Relaxed surfaces of BeSiS3 (C2221)

Miller indices refer to the conventional cell with roughly a = 14.6 Å, b = 5.0 Å, c = 5.0 Å. A slab's termination, or an adsorbate's site, needn't be the most stable one. Unless it was free, the lattice is the bulk crystal's, which may come from another functional.

A (110) slab (6 Be, 18 S and 6 Si atoms), relaxed in r2SCAN+rVV10:
30
Lattice="4.9503 0 0 0 7.536 0 0 0 27.3646" pbc="T T F"
S 3.682 2.188 6.857
S 1.251 4.528 7.609
Be 4.705 0.992 8.118
Si 2.536 2.987 8.389
S 3.743 6.745 8.446
Si 0.032 5.176 9.242
S 1.327 1.438 9.318
S 3.703 3.685 10.061
Be 2.478 7.368 10.077
S 1.219 5.87 10.874
S 3.701 0.53 11.667
S 1.247 2.773 12.477
Be 0.011 6.551 12.484
Si 2.487 1.228 13.279
S 3.752 5.004 13.287
Si 0.012 3.439 14.086
S 1.277 7.2 14.077
S 3.722 1.895 14.888
Be 2.486 5.653 14.881
S 1.226 4.138 15.697
S 3.694 6.334 16.491
S 1.228 0.983 17.303
Be 0.003 4.836 17.287
S 3.802 3.229 18.047
Si 2.507 7.028 18.123
S 1.268 5.459 18.918
Si 0.061 1.681 18.975
Be 2.229 3.676 19.247
S 3.727 0.14 19.756
S 1.207 2.479 20.508
